Relaxed structures from a DFT study of NH2 adsorbed on hydroxylated β-Ga2O3(010), with 5.8 terminal OH and 5.8 bridging OH per nm²

They can include metastable forms and reference structures, such as a clean host or a free molecule. Learned potentials proposed many of the starting structures, and made any amorphous part.

A slab (Ga48H34NO88, net moment 1 μB), relaxed in r2SCAN+rVV10 with the first 64 atoms held:
171
Lattice="11.595 0 0 -2.9132 11.8541 0 0 0 29" pbc="T T F"
H 0.086 2.013 5
H 5.877 2.017 5.003
H 3.481 5.823 5.08
H 9.279 5.826 5.08
H 0.776 6.104 5.14
H 6.575 6.106 5.142
H 3.143 9.469 5.338
H 8.938 9.467 5.337
O 2.661 6.245 5.365
O 8.458 6.245 5.366
O -0.102 5.953 5.536
O 5.697 5.956 5.538
O 2.764 10.25 5.752
O 8.56 10.249 5.751
O -0.211 1.915 5.909
O 5.583 1.913 5.912
H -0.789 7.461 6.334
H 5.008 7.463 6.335
H 4.661 0.448 6.402
H 10.461 0.448 6.402
H -1.98 11.414 6.382
H 3.818 11.414 6.382
H 4.384 3.201 6.571
H 10.173 3.206 6.567
Ga 0.117 4.928 7.009
Ga 5.914 4.929 7.009
Ga 2.827 6.977 6.999
Ga 8.624 6.977 7
O 1.466 0.061 7.066
O 7.263 0.061 7.067
O -1.32 7.886 7.054
O 4.476 7.888 7.054
O 1.3 11.826 7.138
O 7.098 11.827 7.137
O 1.547 3.789 7.156
O 7.344 3.789 7.156
O 4.306 3.982 7.152
O 10.102 3.982 7.155
O 1.374 8.075 7.207
O 7.172 8.075 7.207
Ga 1.709 9.922 7.244
Ga 7.506 9.922 7.244
Ga 1.116 1.959 7.26
Ga 6.912 1.959 7.261
Ga 2.921 4.041 8.534
Ga 8.717 4.042 8.535
Ga 4.236 1.048 8.644
Ga 10.034 1.049 8.644
O 2.686 2.036 8.598
O 8.483 2.036 8.598
O 0.06 5.902 8.586
O 5.857 5.903 8.587
O 2.857 5.961 8.554
O 8.654 5.961 8.554
Ga -0.029 7.827 8.558
Ga 5.768 7.827 8.558
O 0.17 9.835 8.603
O 5.967 9.835 8.604
Ga -1.381 10.825 8.586
Ga 4.416 10.825 8.587
O 2.834 9.941 8.747
O 8.632 9.941 8.747
O 0.025 1.931 8.768
O 5.823 1.93 8.769
O 4.149 3.977 10.047
O -1.291 7.875 10.04
O 4.502 7.883 10.038
O 1.539 3.849 10.132
O 7.341 3.85 10.137
O 9.941 3.984 10.065
Ga -0.041 4.841 10.074
Ga 5.764 4.832 10.064
Ga 2.898 7.002 10.071
Ga 8.695 6.999 10.074
O 1.329 8.01 10.139
O 7.126 8.012 10.135
O 4.274 0.05 10.189
O 10.076 0.046 10.185
Ga 1.326 1.87 10.221
Ga 7.131 1.875 10.22
Ga 1.549 9.993 10.21
Ga 7.348 9.99 10.209
O -1.404 11.816 10.157
O 4.398 11.816 10.155
Ga 2.974 4.044 11.555
Ga 8.788 4.047 11.603
O 0.038 5.892 11.586
O 5.838 5.904 11.561
O 2.811 5.96 11.591
O 8.609 5.968 11.598
Ga -0.122 7.814 11.563
Ga 5.671 7.818 11.558
O 0.097 9.801 11.641
O 5.889 9.796 11.643
Ga 4.354 1.07 11.729
Ga 10.149 1.067 11.725
O 0.166 1.936 11.743
O 5.972 1.923 11.742
O 2.772 2.063 11.663
O 8.574 2.06 11.652
O 2.712 9.936 11.738
O 8.513 9.922 11.735
Ga -1.476 10.806 11.708
Ga 4.323 10.811 11.707
O 4.279 4.015 13.001
O 4.387 7.84 13.02
O -1.398 7.873 13.02
O 10.027 4.031 13.086
Ga 0.034 4.879 13.111
Ga 5.874 4.891 13.073
Ga 2.8 6.957 13.134
Ga 8.617 6.977 13.132
O 4.269 0.03 13.247
O 10.08 0.009 13.227
O 1.616 3.912 13.182
O 7.416 3.908 13.176
O 1.254 7.949 13.156
O 7.042 7.944 13.157
Ga 7.248 9.948 13.219
Ga 1.451 9.958 13.219
Ga 1.403 1.894 13.26
Ga 7.224 1.891 13.251
O -1.435 11.825 13.257
O 4.356 11.82 13.26
Ga 3.179 3.995 14.498
Ga -0.275 7.858 14.528
Ga 5.513 7.855 14.519
O 5.82 1.975 14.646
O 8.61 2.112 14.582
O 2.789 2.16 14.634
O 5.907 5.942 14.612
O 0.128 5.968 14.613
O 0.062 9.707 14.583
O 5.847 9.7 14.585
O 0.041 1.946 14.658
Ga 8.896 4.009 14.651
O 2.867 5.893 14.68
O 8.699 5.973 14.685
O 2.752 9.875 14.73
O 8.547 9.879 14.731
Ga 4.217 1.015 14.811
Ga 10.029 0.999 14.79
Ga -1.399 10.793 14.797
Ga 4.397 10.802 14.806
H 5.665 2.812 15.123
H -0.098 2.768 15.176
H -0.329 5.477 15.336
H 5.379 5.487 15.306
H 3.399 6.394 15.363
H 9.236 6.486 15.355
H 2.213 10.267 15.453
H 8.012 10.29 15.452
O 10.411 4.028 15.848
O 4.513 4.049 15.87
O 4.489 7.514 16.034
O -1.285 7.56 16.059
O 4.443 0.015 16.299
N 7.538 4 16.252
O 7.312 11.832 16.272
H 4.104 8.296 16.439
O -1.232 11.513 16.439
O 4.503 11.542 16.445
H -1.649 8.355 16.457
H 0.871 0.107 16.71
H 7.288 3.131 16.728
H 7.112 4.808 16.706
H 0.65 11.693 16.678
H 6.438 11.677 16.668
H 3.629 11.847 16.725
H 4.19 3.893 16.761
H 10.232 3.978 16.791

A slab (Ga48H34NO88, net moment 1 μB), relaxed in r2SCAN+rVV10 with the first 64 atoms held:
171
Lattice="11.595 0 0 -2.9132 11.8541 0 0 0 29" pbc="T T F"
H 0.086 2.013 5
H 5.877 2.017 5.003
H 3.481 5.823 5.08
H 9.279 5.826 5.08
H 0.776 6.104 5.14
H 6.575 6.106 5.142
H 3.143 9.469 5.338
H 8.938 9.467 5.337
O 2.661 6.245 5.365
O 8.458 6.245 5.366
O -0.102 5.953 5.536
O 5.697 5.956 5.538
O 2.764 10.25 5.752
O 8.56 10.249 5.751
O -0.211 1.915 5.909
O 5.583 1.913 5.912
H -0.789 7.461 6.334
H 5.008 7.463 6.335
H 4.661 0.448 6.402
H 10.461 0.448 6.402
H -1.98 11.414 6.382
H 3.818 11.414 6.382
H 4.384 3.201 6.571
H 10.173 3.206 6.567
Ga 0.117 4.928 7.009
Ga 5.914 4.929 7.009
Ga 2.827 6.977 6.999
Ga 8.624 6.977 7
O 1.466 0.061 7.066
O 7.263 0.061 7.067
O -1.32 7.886 7.054
O 4.476 7.888 7.054
O 1.3 11.826 7.138
O 7.098 11.827 7.137
O 1.547 3.789 7.156
O 7.344 3.789 7.156
O 4.306 3.982 7.152
O 10.102 3.982 7.155
O 1.374 8.075 7.207
O 7.172 8.075 7.207
Ga 1.709 9.922 7.244
Ga 7.506 9.922 7.244
Ga 1.116 1.959 7.26
Ga 6.912 1.959 7.261
Ga 2.921 4.041 8.534
Ga 8.717 4.042 8.535
Ga 4.236 1.048 8.644
Ga 10.034 1.049 8.644
O 2.686 2.036 8.598
O 8.483 2.036 8.598
O 0.06 5.902 8.586
O 5.857 5.903 8.587
O 2.857 5.961 8.554
O 8.654 5.961 8.554
Ga -0.029 7.827 8.558
Ga 5.768 7.827 8.558
O 0.17 9.835 8.603
O 5.967 9.835 8.604
Ga -1.381 10.825 8.586
Ga 4.416 10.825 8.587
O 2.834 9.941 8.747
O 8.632 9.941 8.747
O 0.025 1.931 8.768
O 5.823 1.93 8.769
O -1.297 7.881 10.047
O 1.548 3.85 10.147
O 4.155 3.978 10.056
O 9.953 3.976 10.055
Ga -0.03 4.841 10.07
Ga 5.766 4.843 10.072
Ga 2.895 6.999 10.077
Ga 8.692 6.995 10.079
O 4.501 7.885 10.05
O 4.276 0.043 10.193
O 10.072 0.042 10.191
Ga 1.327 1.875 10.21
Ga 7.123 1.875 10.214
O 7.343 3.847 10.152
O 1.326 8.012 10.154
O 7.124 8.011 10.155
Ga 1.55 9.986 10.205
Ga 7.351 9.985 10.205
O -1.401 11.82 10.157
O 4.396 11.82 10.157
Ga 2.996 4.048 11.565
Ga 8.798 4.04 11.566
O 0.045 5.901 11.583
O 5.843 5.902 11.586
O 2.824 5.966 11.613
O 8.614 5.955 11.612
Ga -0.138 7.816 11.567
Ga 5.662 7.818 11.571
Ga 4.355 1.058 11.73
Ga 10.154 1.057 11.727
O 0.169 1.932 11.747
O 2.778 2.06 11.679
O 8.575 2.056 11.684
O 0.089 9.801 11.671
O 5.891 9.8 11.676
Ga -1.481 10.816 11.701
Ga 4.316 10.805 11.69
O 5.969 1.923 11.758
O 2.703 9.938 11.758
O 8.507 9.936 11.751
O 4.295 3.984 13.029
O 10.086 3.987 13.035
O -1.41 7.853 13.043
Ga 0.076 4.891 13.099
Ga 5.878 4.886 13.097
O 4.391 7.866 13.055
Ga 1.426 1.915 13.231
Ga 7.218 1.904 13.246
O 1.642 3.913 13.193
O 7.432 3.892 13.215
Ga 2.806 6.967 13.156
Ga 8.602 6.954 13.155
O 1.247 7.955 13.2
O 7.046 7.951 13.2
Ga 1.424 9.948 13.224
Ga 7.25 9.943 13.226
O 4.277 0.025 13.271
O 10.077 0.021 13.267
O -1.44 11.841 13.254
O 4.359 11.829 13.253
Ga 3.194 4.005 14.532
Ga 8.985 3.988 14.539
O 0.115 5.947 14.63
O 5.913 5.941 14.626
Ga -0.293 7.846 14.55
Ga 5.519 7.835 14.556
O 0.049 9.707 14.646
O 5.864 1.934 14.74
O 0.072 1.997 14.693
O 8.577 2.121 14.69
O 2.772 2.155 14.681
O 2.868 5.898 14.705
O 8.659 5.886 14.702
O 5.861 9.702 14.658
Ga 4.397 10.77 14.74
Ga 4.221 1.038 14.805
Ga 10.071 1.047 14.792
O 2.757 9.887 14.78
O 8.563 9.866 14.767
Ga -1.403 10.817 14.785
H -0.078 2.825 15.199
H 5.7 2.781 15.213
H -0.341 5.46 15.354
H 5.465 5.45 15.354
H 3.408 6.4 15.385
H 9.206 6.391 15.376
H 2.188 10.241 15.493
H 7.995 10.236 15.475
O 4.554 4.018 15.869
O 10.333 4.019 15.882
O -1.355 7.513 16.047
H 1.512 0.867 16.092
O 4.473 7.51 16.062
O 4.342 0.034 16.333
O 10.139 0.039 16.321
H 7.159 0.951 16.261
O -1.371 11.784 16.338
H -1.831 8.285 16.368
N 4.49 11.822 16.428
H 4.069 8.283 16.466
H 11.013 0.133 16.731
H 0.523 11.707 16.65
H 4.27 3.98 16.787
H 10.048 4.008 16.799
H 5.467 11.796 16.767
H 2.754 11.512 17.174
O 3.684 11.286 17.472
